Relaxed structures: Fm-3m Au(111) on Im-3 IrSb3(110)

16 cells of Au(111) on 2 of IrSb3(110), with [2-31] along [1-1-1]; the film is strained by +4.9% and −0.7% in the plane and −2.8% along its normal. The learned potential PET-MAD placed the film on the substrate, for up to three pairs of terminations. DFT then relaxed up to 6 Å on each side of the interface, with the rest of the substrate held and the rest of the film rigid, and the same atoms of each slab alone.

The interface (Au80Ir32Sb96), relaxed in r2SCAN+rVV10:
208
Lattice="8.0458 0 0 2.682 15.1714 0 0 0 50.4" pbc="T T F"
Ir 3.998 0.118 6.902
Ir 9.362 7.703 6.902
Sb 2.631 2.128 7.524
Sb 7.995 9.713 7.524
Sb 4.612 4.264 7.589
Sb 9.976 11.849 7.589
Sb 8.11 5.656 7.682
Sb 5.428 13.242 7.682
Sb 5.437 0.147 8.919
Sb 6.89 2.585 8.88
Sb 2.755 7.733 8.919
Sb 4.208 10.17 8.88
Sb 6.43 6.848 9.731
Sb 3.748 14.434 9.731
Ir 1.307 1.918 9.813
Ir 4.064 5.663 9.832
Ir 6.671 9.504 9.813
Ir 9.428 13.248 9.832
Sb 1.706 4.518 9.859
Sb 7.069 12.104 9.859
Sb 3.612 1.348 10.917
Sb 8.975 8.934 10.917
Sb 5.259 3.674 10.99
Sb 2.577 11.26 10.99
Sb 8.093 5.654 11.889
Sb 5.412 13.24 11.889
Sb 8.085 1.798 12.135
Sb 3.682 6.95 12.135
Sb 5.403 9.383 12.135
Sb 9.046 14.536 12.135
Ir 4.023 0 13.142
Ir 6.705 3.793 13.142
Ir 1.341 7.586 13.142
Ir 4.023 11.378 13.142
Sb 1.682 0.636 14.148
Sb 5.325 5.788 14.148
Sb 7.046 8.221 14.148
Sb 2.643 13.374 14.148
Sb 5.325 1.924 14.366
Sb 2.643 9.509 14.366
Sb 8.085 3.919 15.373
Sb 1.682 6.243 15.373
Sb 5.403 11.505 15.373
Sb 7.046 13.829 15.373
Ir 1.341 1.896 16.426
Sb 3.682 3.086 16.379
Ir 4.023 5.689 16.426
Ir 6.705 9.482 16.426
Sb 9.046 10.671 16.379
Ir 9.387 13.275 16.426
Sb 7.046 0.707 16.474
Sb 4.364 8.293 16.474
Sb 6.364 5.136 17.48
Sb 8.007 7.46 17.48
Sb 3.682 12.721 17.48
Sb 5.325 15.045 17.48
Sb 5.403 1.869 18.486
Sb 2.721 9.455 18.486
Sb 1 3.157 18.705
Sb 2.721 5.591 18.705
Sb 6.364 10.743 18.705
Sb 8.085 13.176 18.705
Ir 4.023 0 19.711
Ir 6.705 3.793 19.711
Ir 1.341 7.586 19.711
Ir 4.023 11.378 19.711
Sb 2.643 1.995 20.717
Sb 4.364 4.429 20.717
Sb 8.007 9.581 20.717
Sb 9.728 12.014 20.717
Sb 8.007 5.717 20.936
Sb 5.325 13.302 20.936
Sb 5.403 0.126 21.942
Sb 7.046 2.45 21.942
Sb 2.721 7.712 21.942
Sb 4.364 10.036 21.942
Sb 6.364 6.879 22.948
Sb 3.682 14.464 22.948
Ir 1.341 1.896 22.996
Sb 1.682 4.5 23.043
Ir 4.023 5.689 22.996
Ir 6.705 9.482 22.996
Sb 7.046 12.086 23.043
Ir 9.387 13.275 22.996
Sb 3.682 1.343 24.049
Sb 5.325 3.667 24.049
Sb 9.046 8.928 24.049
Sb 2.643 11.252 24.049
Sb 8.085 5.662 25.056
Sb 5.403 13.248 25.056
Sb 8.085 1.798 25.274
Sb 3.682 6.95 25.274
Sb 5.403 9.383 25.274
Sb 9.046 14.536 25.274
Ir 4.023 0 26.28
Ir 6.705 3.793 26.28
Ir 1.341 7.586 26.28
Ir 4.023 11.378 26.28
Sb 1.679 0.596 27.303
Sb 5.322 5.8 27.283
Sb 7.033 8.228 27.292
Sb 2.633 13.37 27.294
Sb 5.342 1.91 27.506
Sb 2.652 9.503 27.533
Sb 8.139 3.869 28.459
Sb 1.697 6.218 28.483
Sb 5.388 11.545 28.525
Sb 7.05 13.858 28.558
Sb 3.643 3.11 29.438
Sb 9.023 10.717 29.491
Ir 1.374 1.851 29.571
Ir 3.998 5.704 29.565
Ir 6.685 9.512 29.561
Ir 9.406 13.292 29.593
Sb 7.055 0.714 29.652
Sb 4.326 8.318 29.711
Sb 6.399 5.143 30.406
Sb 8.006 7.48 30.488
Sb 3.721 12.826 30.642
Sb 5.455 15.109 30.777
Sb 5.33 1.981 31.571
Sb 2.666 9.646 31.73
Sb 1.036 2.983 31.91
Sb 6.375 10.774 31.853
Sb 2.898 5.338 31.997
Sb 8.251 13.052 31.978
Ir 6.775 3.875 32.522
Ir 4.1 11.507 32.764
Au 8.25 6.386 32.861
Au 5.962 7.401 33.855
Au 9.155 8.916 33.892
Au 3.045 0.316 33.967
Au 9.564 11.731 34.014
Au 4.834 4.93 34.086
Au 3.457 13.849 34.081
Au 8.293 1.456 34.161
Au 2.687 3.053 34.16
Au 8.716 14.56 34.19
Au 5.418 2.078 34.287
Au 3.877 9.151 34.294
Au 6.693 10.005 34.328
Au 6.105 12.796 34.304
Au 2.493 6.473 34.411
Au 8.077 4.428 34.716
Au 2.397 10.597 36.416
Au 1.541 0.096 36.5
Au 6.773 1.059 36.54
Au 6.116 3.889 36.532
Au 5.836 6.749 36.546
Au 8.107 8.79 36.495
Au 7.653 11.612 36.494
Au 9.94 13.406 36.526
Au 7.061 14.378 36.516
Au 3.832 1.971 36.555
Au 1.097 2.935 36.649
Au 3.385 4.856 36.557
Au 8.718 6.08 36.641
Au 3.027 7.826 36.641
Au 5.272 9.644 36.636
Au 4.631 12.416 36.562
Au 5.102 0.833 38.855
Au 2.252 1.781 38.855
Au 7.448 2.729 38.855
Au 4.599 3.678 38.855
Au 1.749 4.626 38.855
Au 6.946 5.574 38.855
Au 4.096 6.522 38.855
Au 9.292 7.471 38.855
Au 6.443 8.419 38.855
Au 3.593 9.367 38.855
Au 8.789 10.315 38.855
Au 5.94 11.263 38.855
Au 3.09 12.212 38.855
Au 8.287 13.16 38.855
Au 5.437 14.108 38.855
Au 10.633 15.056 38.855
Au 3.388 0.521 41.152
Au 0.538 1.47 41.152
Au 5.735 2.418 41.152
Au 2.885 3.366 41.152
Au 8.082 4.314 41.152
Au 5.232 5.262 41.152
Au 2.382 6.211 41.152
Au 7.579 7.159 41.152
Au 4.729 8.107 41.152
Au 1.88 9.055 41.152
Au 7.076 10.003 41.152
Au 4.226 10.952 41.152
Au 9.422 11.9 41.152
Au 6.573 12.848 41.152
Au 3.723 13.796 41.152
Au 8.92 14.745 41.152
Au 1.676 0.206 43.499
Au 6.872 1.154 43.499
Au 4.023 2.103 43.499
Au 1.173 3.051 43.499
Au 6.37 3.999 43.499
Au 3.52 4.947 43.499
Au 8.716 5.895 43.499
Au 5.867 6.844 43.499
Au 3.017 7.792 43.499
Au 8.213 8.74 43.499
Au 5.364 9.688 43.499
Au 2.514 10.636 43.499
Au 7.71 11.585 43.499
Au 4.861 12.533 43.499
Au 10.057 13.481 43.499
Au 7.208 14.429 43.499

The strained slab of Fm-3m Au(111) alone (Au80), relaxed in r2SCAN+rVV10:
80
Lattice="8.0458 0 0 2.682 15.1714 0 0 0 22.4" pbc="T T F"
Au 3.245 0.486 6.597
Au 0.395 1.434 6.597
Au 5.591 2.382 6.596
Au 2.741 3.331 6.597
Au 7.936 4.278 6.597
Au 5.088 5.226 6.597
Au 2.239 6.175 6.596
Au 7.438 7.124 6.597
Au 4.59 8.071 6.597
Au 1.743 9.02 6.596
Au 6.936 9.969 6.597
Au 4.083 10.916 6.596
Au 9.279 11.864 6.596
Au 6.429 12.812 6.597
Au 3.579 13.762 6.597
Au 8.775 14.708 6.597
Au 1.557 0.171 8.913
Au 6.753 1.119 8.913
Au 3.904 2.068 8.913
Au 1.054 3.016 8.913
Au 6.25 3.964 8.914
Au 3.401 4.912 8.913
Au 8.598 5.86 8.913
Au 5.749 6.809 8.913
Au 2.899 7.757 8.913
Au 8.096 8.705 8.913
Au 5.245 9.653 8.913
Au 2.395 10.602 8.914
Au 7.591 11.55 8.914
Au 4.742 12.498 8.913
Au 9.938 13.446 8.913
Au 7.088 14.394 8.914
Au 5.066 0.816 11.199
Au 2.217 1.764 11.199
Au 7.413 2.712 11.199
Au 4.563 3.66 11.199
Au 1.714 4.608 11.199
Au 6.91 5.557 11.199
Au 4.061 6.505 11.199
Au 9.257 7.453 11.199
Au 6.407 8.401 11.199
Au 3.558 9.349 11.199
Au 8.754 10.298 11.199
Au 5.904 11.246 11.199
Au 3.055 12.194 11.199
Au 8.251 13.142 11.199
Au 5.402 14.09 11.199
Au 10.598 15.039 11.199
Au 3.353 0.504 13.497
Au 0.503 1.452 13.497
Au 5.699 2.4 13.497
Au 2.85 3.348 13.497
Au 8.046 4.297 13.497
Au 5.197 5.245 13.497
Au 2.347 6.193 13.497
Au 7.543 7.141 13.497
Au 4.694 8.09 13.497
Au 1.844 9.038 13.497
Au 7.04 9.986 13.497
Au 4.191 10.934 13.497
Au 9.387 11.882 13.497
Au 6.537 12.831 13.497
Au 3.688 13.779 13.497
Au 8.884 14.727 13.497
Au 1.641 0.189 15.844
Au 6.837 1.137 15.844
Au 3.987 2.085 15.844
Au 1.138 3.033 15.844
Au 6.334 3.981 15.844
Au 3.485 4.93 15.844
Au 8.681 5.878 15.844
Au 5.831 6.826 15.844
Au 2.982 7.774 15.844
Au 8.178 8.723 15.844
Au 5.328 9.671 15.844
Au 2.479 10.619 15.844
Au 7.675 11.567 15.844
Au 4.825 12.515 15.844
Au 10.022 13.464 15.844
Au 7.172 14.412 15.844
